Relaxed point defects in AsIO5 (Cc)

Each is one defect in a periodic cell, named by the atoms that it adds and removes. Nearby atoms may have rearranged, and its site needn't be the most stable one. Unless it was free, the lattice is the bulk crystal's, which may come from another functional.

Fe in place of one As atom (As9FeI10O50, charge -1, atomic moments summing to 3.8 μB), loosely relaxed in r2SCAN:
70
Lattice="-3.4945 7.2959 7.3429 7.4633 3.648 -7.3335 -4.443 7.2959 -7.3616" pbc="T T T"
O 2.591 8.97 -11.593
As 1.285 9.931 -11.063
O 0.123 8.835 -10.586
O 1.42 13.45 -10.503
O 1.833 10.828 -9.714
I -1.556 9.047 -9.17
I 2.356 12.77 -9.193
O 2.899 7.417 -8.69
O -1.045 11.036 -8.649
O -3.006 9.166 -7.94
O 0.769 12.972 -7.897
As 3.48 8.305 -7.347
As -0.456 11.932 -7.333
O -0.287 15.866 -6.852
O 3.515 4.792 -6.797
O -0.306 8.428 -6.826
O 2.262 9.341 -6.789
O -1.638 13.012 -6.763
O 6.075 5.525 -6.71
O 4.078 7.422 -6.026
O 0.133 11.066 -5.991
O -3.805 7.446 -5.864
I -3.33 12.789 -5.578
I 4.525 5.435 -5.519
I -3.328 5.608 -5.542
I 0.632 9.073 -5.499
O 5.144 3.529 -5.039
O 1.145 7.14 -5.017
O -2.779 10.847 -5.017
O 1.206 14.487 -4.995
O -5.009 12.542 -4.373
O 2.865 5.15 -4.209
O -1.022 8.871 -4.245
As 1.686 6.223 -3.655
As -2.222 9.933 -3.69
As 1.77 13.614 -3.67
O 0.381 5.201 -3.216
O -2.141 6.175 -3.15
O 4.491 8.916 -3.168
O 1.872 9.75 -3.223
O -1.986 13.417 -3.225
O 1.95 2.432 -3.128
O -3.456 8.916 -3.139
O 0.601 12.534 -3.078
O -5.516 14.389 -2.38
O -1.669 3.554 -2.301
O 2.206 7.075 -2.315
O -1.615 10.797 -2.35
I -1.152 5.49 -1.881
I 2.844 9.196 -1.872
I -1.097 12.762 -1.87
O -0.626 7.475 -1.381
O 3.421 10.92 -1.383
O -4.564 11.073 -1.349
O -2.75 13.01 -0.652
O -2.764 5.699 -0.556
O 1.212 9.419 -0.572
As 0 8.349 -0.062
Fe 0.009 1.005 0.036
As -3.975 12.003 -0.041
O 0.246 4.762 0.448
O -3.811 8.511 0.549
O -1.209 9.37 0.548
O -5.157 13.088 0.488
O 0.601 7.42 1.243
O -3.366 11.147 1.299
I -2.845 9.193 1.836
O -2.299 7.263 2.342
O -4.404 8.964 3.182
As -1.74 6.292 3.634

Fe in place of one As atom (As9FeI10O50, charge +1, atomic moments summing to 1.9 μB), loosely relaxed in r2SCAN:
70
Lattice="-3.4945 7.2959 7.3429 7.4633 3.648 -7.3335 -4.443 7.2959 -7.3616" pbc="T T T"
O 2.5 8.903 -11.61
As 1.304 9.955 -11.031
O 0.073 8.883 -10.517
O 1.426 13.416 -10.513
O 1.879 10.787 -9.667
I -1.51 9.085 -9.272
I 2.375 12.768 -9.195
O 2.887 7.418 -8.682
O -0.983 11.02 -8.724
O -3.154 9.315 -7.863
O 0.766 12.984 -7.908
As 3.46 8.312 -7.352
As -0.471 11.948 -7.384
O -1.709 12.975 -6.869
O -0.292 15.791 -6.868
O 3.676 4.801 -6.831
O 6.266 5.711 -6.799
O -0.323 8.478 -6.848
O 2.265 9.379 -6.807
O 4.045 7.439 -5.999
O -3.904 7.482 -6.028
O 0.104 11.092 -6.018
I -3.358 12.746 -5.569
I 4.536 5.502 -5.485
I 0.61 9.167 -5.539
O 5.145 3.583 -4.969
O 1.178 7.194 -5.03
O -2.798 10.819 -5.038
O 1.179 14.528 -5.022
O -4.97 12.519 -4.282
O 2.979 5.259 -4.224
O -0.985 8.916 -4.238
As 1.717 6.294 -3.701
As -2.232 9.933 -3.694
As 1.729 13.589 -3.684
O -2.083 6.117 -3.181
O -3.448 8.887 -3.153
O 0.487 12.558 -3.191
O -2.099 13.445 -3.171
O 1.917 2.483 -3.148
O 0.538 5.242 -3.126
O 4.531 8.87 -3.078
O 1.962 9.849 -3.147
O 2.336 7.166 -2.352
O -5.553 14.452 -2.388
O -1.67 3.503 -2.336
O -1.662 10.816 -2.349
I 2.844 9.056 -1.865
I -1.15 12.764 -1.872
I -1.161 5.461 -1.848
O -0.619 7.404 -1.363
O -4.576 11.07 -1.344
O 3.506 11.037 -1.195
O -2.748 5.677 -0.562
O 1.242 9.274 -0.589
O -2.746 12.983 -0.565
Fe 0.034 1.087 0.026
As -0.023 8.286 -0.027
As -3.967 11.945 -0.012
O 0.157 4.754 0.484
O -3.794 8.443 0.488
O -1.205 9.359 0.535
O -5.159 12.993 0.593
O 0.542 7.393 1.31
O -3.363 11.065 1.319
I -2.865 9.12 1.802
I -6.818 12.763 1.802
O -2.354 7.162 2.34
O -4.504 8.927 3.081
As -1.738 6.266 3.65

Fe in place of one As atom (As9FeI10O50, charge +3), loosely relaxed in r2SCAN:
70
Lattice="-3.4945 7.2959 7.3429 7.4633 3.648 -7.3335 -4.443 7.2959 -7.3616" pbc="T T T"
O 2.505 8.903 -11.604
As 1.341 9.991 -11.023
O 0.059 8.908 -10.575
O 1.38 13.422 -10.497
O 1.907 10.779 -9.639
I -1.443 9.073 -9.334
I 2.359 12.793 -9.188
O -0.889 10.978 -8.79
O 2.888 7.394 -8.683
O 0.766 12.982 -7.888
O -3.077 9.446 -7.692
As -0.472 11.922 -7.42
As 3.425 8.293 -7.348
O -1.754 12.917 -6.955
O 3.827 4.834 -6.876
O -0.377 8.481 -6.88
O -0.281 15.974 -6.876
O 2.23 9.375 -6.844
O -4.045 7.677 -5.979
O 0.075 11.08 -6.03
O 3.946 7.447 -5.934
I 0.563 9.177 -5.575
I -3.371 12.7 -5.602
I -3.278 5.439 -5.486
I 4.511 5.557 -5.438
O 1.127 7.17 -5.052
O -2.8 10.802 -5.077
O 1.134 14.557 -5.027
O 5.186 3.649 -4.942
O -1.001 8.915 -4.252
O -4.972 12.477 -4.303
O 2.986 5.272 -4.249
As 1.689 6.305 -3.729
As -2.256 9.925 -3.71
As 1.711 13.567 -3.688
O -2.105 6.063 -3.192
O -3.499 8.892 -3.21
O 1.962 9.887 -3.206
O 0.442 12.557 -3.238
O -2.147 13.45 -3.174
O 1.853 2.466 -3.097
O 0.593 5.235 -3.064
O 4.537 8.856 -3.075
O 2.384 7.192 -2.39
O -1.721 10.81 -2.354
O -5.527 14.447 -2.418
O -1.673 3.467 -2.343
I 2.819 9.031 -1.951
I -1.189 12.756 -1.891
I -1.192 5.443 -1.829
O -0.693 7.381 -1.385
O -4.632 11.096 -1.315
O 3.58 11.297 -1.129
O 1.244 9.185 -0.661
O -2.751 12.982 -0.552
O -2.736 5.624 -0.524
As -0.043 8.245 -0.057
As -3.954 11.929 0.011
Fe 0.067 1.287 0.089
O -3.757 8.421 0.437
O -1.111 2.317 0.488
O 0.13 4.688 0.46
O -1.166 9.359 0.548
O -5.11 12.969 0.718
O 0.514 7.323 1.258
O -3.318 11.032 1.317
I -2.854 9.093 1.772
O -2.363 7.125 2.321
O -4.553 8.927 3.003
As -1.727 6.245 3.626

Fe in place of one As atom (As9FeI10O50, charge -3, atomic moments summing to 3.9 μB), loosely relaxed in r2SCAN:
70
Lattice="-3.4945 7.2959 7.3429 7.4633 3.648 -7.3335 -4.443 7.2959 -7.3616" pbc="T T T"
O 2.751 9.048 -11.5
As 1.358 9.961 -11.123
O 0.166 8.897 -10.72
O 1.377 13.496 -10.453
O 1.782 10.879 -9.713
I -1.651 9.186 -9.154
I 2.341 12.77 -9.187
O 3.003 7.3 -8.679
O -1.122 11.229 -8.592
O -3.049 9.257 -8.006
O 0.816 13.032 -7.835
As 3.442 8.264 -7.325
As -0.441 12.018 -7.266
O 3.78 4.818 -6.911
O 2.129 9.256 -6.933
O -0.447 8.434 -6.838
O -0.364 16.002 -6.849
O -1.53 13.15 -6.588
O 6.186 5.923 -6.517
O 0.139 11.068 -5.991
O 3.852 7.434 -5.903
O -3.545 7.439 -5.751
I 4.673 5.528 -5.559
I -3.273 5.644 -5.565
I 0.55 8.999 -5.518
I -3.28 12.868 -5.549
O 5.451 3.617 -5.136
O 0.92 7.1 -5.018
O -2.732 10.911 -4.987
O 1.137 14.215 -4.953
O 2.649 5.059 -4.423
O -1.054 8.85 -4.236
As 1.613 6.134 -3.713
As -2.244 9.93 -3.684
As 1.778 13.459 -3.641
O 0.24 5.152 -3.27
O 1.836 9.628 -3.306
O 1.95 2.533 -3.205
O -3.51 8.927 -3.192
O 4.502 8.963 -3.171
O -1.859 13.316 -3.194
O -2.234 6.118 -3.063
O 0.713 12.35 -2.895
O 2.139 6.968 -2.38
O -5.484 14.444 -2.412
O -1.649 3.471 -2.303
O -1.604 10.702 -2.31
I -1.164 5.388 -1.891
I 2.82 9.236 -1.891
I -1.013 12.661 -1.804
O 3.256 10.959 -1.464
O -0.64 7.406 -1.363
O -4.452 11.056 -1.406
O 1.153 9.413 -0.626
O -2.68 12.991 -0.611
O -2.753 5.614 -0.458
As -0.034 8.333 -0.086
As -3.967 12.014 -0.075
Fe -0.045 0.949 0.108
O -5.188 13.1 0.304
O 0.406 4.836 0.42
O -1.253 9.343 0.517
O -3.865 8.494 0.589
O 0.612 7.469 1.255
O -3.473 11.15 1.302
I -2.872 9.175 1.863
O -2.28 7.293 2.329
O -0.593 5.273 2.921
O -4.322 8.85 3.272
As -1.719 6.326 3.641

Fe in place of one As atom (As9FeI10O50, charge -2, atomic moments summing to 4.8 μB), loosely relaxed in r2SCAN:
70
Lattice="-3.4945 7.2959 7.3429 7.4633 3.648 -7.3335 -4.443 7.2959 -7.3616" pbc="T T T"
O 2.605 8.959 -11.59
As 1.299 9.931 -11.087
O 0.121 8.885 -10.568
O 1.393 13.453 -10.476
O 1.87 10.841 -9.736
I 2.365 12.752 -9.203
I -1.654 9.194 -9.147
O 2.959 7.355 -8.676
O -1.036 11.153 -8.661
O -3.119 9.373 -8.013
O 0.816 13.001 -7.858
As 3.462 8.281 -7.325
As -0.444 11.998 -7.308
O 3.758 4.822 -6.919
O 2.199 9.312 -6.867
O -0.312 15.8 -6.871
O -0.39 8.47 -6.845
O -1.627 13.081 -6.746
O 6.195 5.797 -6.539
O 0.109 11.089 -5.987
O -3.727 7.34 -5.911
O 3.933 7.435 -5.933
I -3.325 5.561 -5.579
I 4.633 5.493 -5.548
I 0.588 9.051 -5.516
I -3.302 12.861 -5.538
O 5.252 3.553 -5.079
O 1.002 7.144 -5.046
O -2.753 10.903 -4.996
O 1.161 14.276 -4.963
O 2.716 5.103 -4.421
O -4.939 12.626 -4.27
O -1.041 8.869 -4.242
As 1.638 6.173 -3.738
As -2.232 9.944 -3.688
As 1.786 13.497 -3.644
O 0.297 5.192 -3.276
O 1.887 9.674 -3.262
O 1.954 2.55 -3.186
O -3.491 8.924 -3.201
O 4.52 8.94 -3.153
O -1.875 13.364 -3.216
O -2.207 6.134 -3.091
O 0.695 12.398 -2.93
O 2.204 7 -2.404
O -1.65 3.498 -2.3
O -1.62 10.744 -2.317
O -5.609 14.496 -2.327
I -1.159 5.424 -1.888
I 2.836 9.154 -1.877
I -1.041 12.706 -1.824
O 3.32 10.875 -1.36
O -4.496 11.051 -1.394
O -0.642 7.428 -1.346
O 1.189 9.389 -0.621
O -2.72 12.998 -0.638
O -2.73 5.628 -0.484
As -0.016 8.338 -0.062
As -3.971 11.995 -0.071
Fe -0.029 1.01 0.02
O -5.18 13.068 0.388
O 0.245 4.847 0.505
O -1.213 9.378 0.537
O -3.818 8.485 0.577
O 0.622 7.479 1.279
O -3.416 11.133 1.291
I -2.848 9.189 1.852
O -2.248 7.277 2.342
O -4.331 8.884 3.254
As -1.726 6.347 3.682

Fe in place of one As atom (As9FeI10O50, atomic moments summing to 2.8 μB), loosely relaxed in r2SCAN:
70
Lattice="-3.4945 7.2959 7.3429 7.4633 3.648 -7.3335 -4.443 7.2959 -7.3616" pbc="T T T"
O 2.526 8.919 -11.611
As 1.286 9.939 -11.048
O 0.103 8.849 -10.541
O 1.424 13.426 -10.507
O 1.856 10.8 -9.692
I -1.535 9.047 -9.233
I 2.369 12.763 -9.196
O 2.888 7.421 -8.67
O -1.046 11.028 -8.675
O -3.096 9.168 -7.971
O 0.769 12.97 -7.911
As -0.465 11.939 -7.361
As 3.472 8.314 -7.337
O -0.297 15.759 -6.867
O 3.599 4.817 -6.804
O -0.31 8.468 -6.83
O 2.268 9.37 -6.786
O -1.663 13.004 -6.806
O 6.163 5.568 -6.727
O -3.999 7.397 -5.971
O 4.073 7.444 -6
O 0.127 11.088 -6.004
I -3.364 5.527 -5.56
I -3.34 12.765 -5.583
I 4.54 5.474 -5.484
I 0.626 9.138 -5.516
O 5.103 3.55 -4.988
O 1.172 7.189 -5.024
O -2.773 10.837 -5.034
O 1.185 14.515 -4.996
O -5 12.516 -4.352
O 2.91 5.218 -4.209
O -0.995 8.902 -4.233
As 1.693 6.274 -3.681
As -2.223 9.939 -3.69
As 1.751 13.617 -3.666
O 1.959 2.449 -3.167
O 0.446 5.244 -3.174
O -2.128 6.164 -3.159
O -3.453 8.906 -3.157
O 1.965 9.833 -3.152
O -2.027 13.437 -3.201
O 4.529 8.879 -3.111
O 0.562 12.55 -3.105
O -5.494 14.404 -2.402
O -1.671 3.55 -2.31
O 2.263 7.15 -2.338
O -1.64 10.811 -2.345
I -1.167 5.495 -1.86
I -1.124 12.769 -1.864
I 2.876 9.103 -1.847
O -0.618 7.463 -1.372
O 3.575 10.951 -1.314
O -4.574 11.063 -1.349
O -2.76 5.698 -0.552
O 1.248 9.352 -0.574
O -2.766 13.005 -0.62
Fe 0.001 1.021 0
As -0.003 8.331 -0.04
As -3.984 11.979 -0.033
O 0.218 4.754 0.451
O -3.798 8.486 0.521
O -5.182 13.037 0.525
O -1.194 9.379 0.551
O 0.576 7.408 1.275
O -3.369 11.116 1.305
I -2.853 9.168 1.822
O -2.338 7.214 2.348
O -4.446 8.967 3.144
As -1.732 6.273 3.634

Fe in place of one As atom (As9FeI10O50, charge +2, atomic moments summing to 0.9 μB), loosely relaxed in r2SCAN:
70
Lattice="-3.4945 7.2959 7.3429 7.4633 3.648 -7.3335 -4.443 7.2959 -7.3616" pbc="T T T"
O 2.528 8.896 -11.574
As 1.347 9.966 -10.997
O 0.121 8.865 -10.479
O 1.401 13.413 -10.497
O 1.923 10.785 -9.63
I -1.466 9.084 -9.324
I 2.374 12.784 -9.186
O -0.91 11.002 -8.778
O 2.896 7.391 -8.687
O 0.774 12.987 -7.887
O -3.14 9.404 -7.824
As -0.469 11.934 -7.411
As 3.443 8.284 -7.349
O 6.274 5.814 -6.913
O -0.356 8.477 -6.874
O -1.734 12.94 -6.923
O -0.294 15.98 -6.859
O 3.769 4.781 -6.844
O 2.248 9.363 -6.832
O 3.987 7.42 -5.965
O -3.951 7.651 -5.99
O 0.087 11.079 -6.034
I 0.584 9.171 -5.571
I -3.37 12.708 -5.585
I -3.282 5.474 -5.481
I 4.528 5.514 -5.452
O 1.151 7.176 -5.053
O -2.8 10.803 -5.061
O 1.144 14.564 -5.043
O 5.154 3.591 -4.918
O -4.98 12.48 -4.302
O 2.981 5.257 -4.247
O -0.989 8.912 -4.249
As 1.699 6.29 -3.732
As -2.244 9.921 -3.707
As 1.701 13.578 -3.707
O 0.432 12.567 -3.256
O 1.947 2.479 -3.189
O -2.094 6.079 -3.179
O -3.475 8.881 -3.189
O 1.994 9.871 -3.175
O -2.153 13.434 -3.155
O 0.565 5.234 -3.1
O 4.562 8.847 -3.028
O -1.676 3.473 -2.365
O 2.362 7.172 -2.386
O -1.695 10.802 -2.354
O -5.507 14.453 -2.42
I 2.833 9.018 -1.905
I -1.176 12.748 -1.883
I -1.177 5.436 -1.832
O -0.666 7.371 -1.37
O -4.606 11.097 -1.324
O 3.589 11.088 -1.125
O 1.23 9.208 -0.643
O -2.736 5.631 -0.535
O -2.728 12.97 -0.529
Fe 0.056 1.184 0.039
As -0.043 8.252 -0.041
As -3.957 11.934 0.012
O 0.143 4.703 0.472
O -3.777 8.407 0.45
O -1.197 9.349 0.534
O -5.124 12.982 0.68
O 0.511 7.347 1.289
O -3.352 11.028 1.324
I -2.873 9.086 1.779
O -2.392 7.116 2.346
O -4.562 8.918 3.008
As -1.73 6.243 3.644
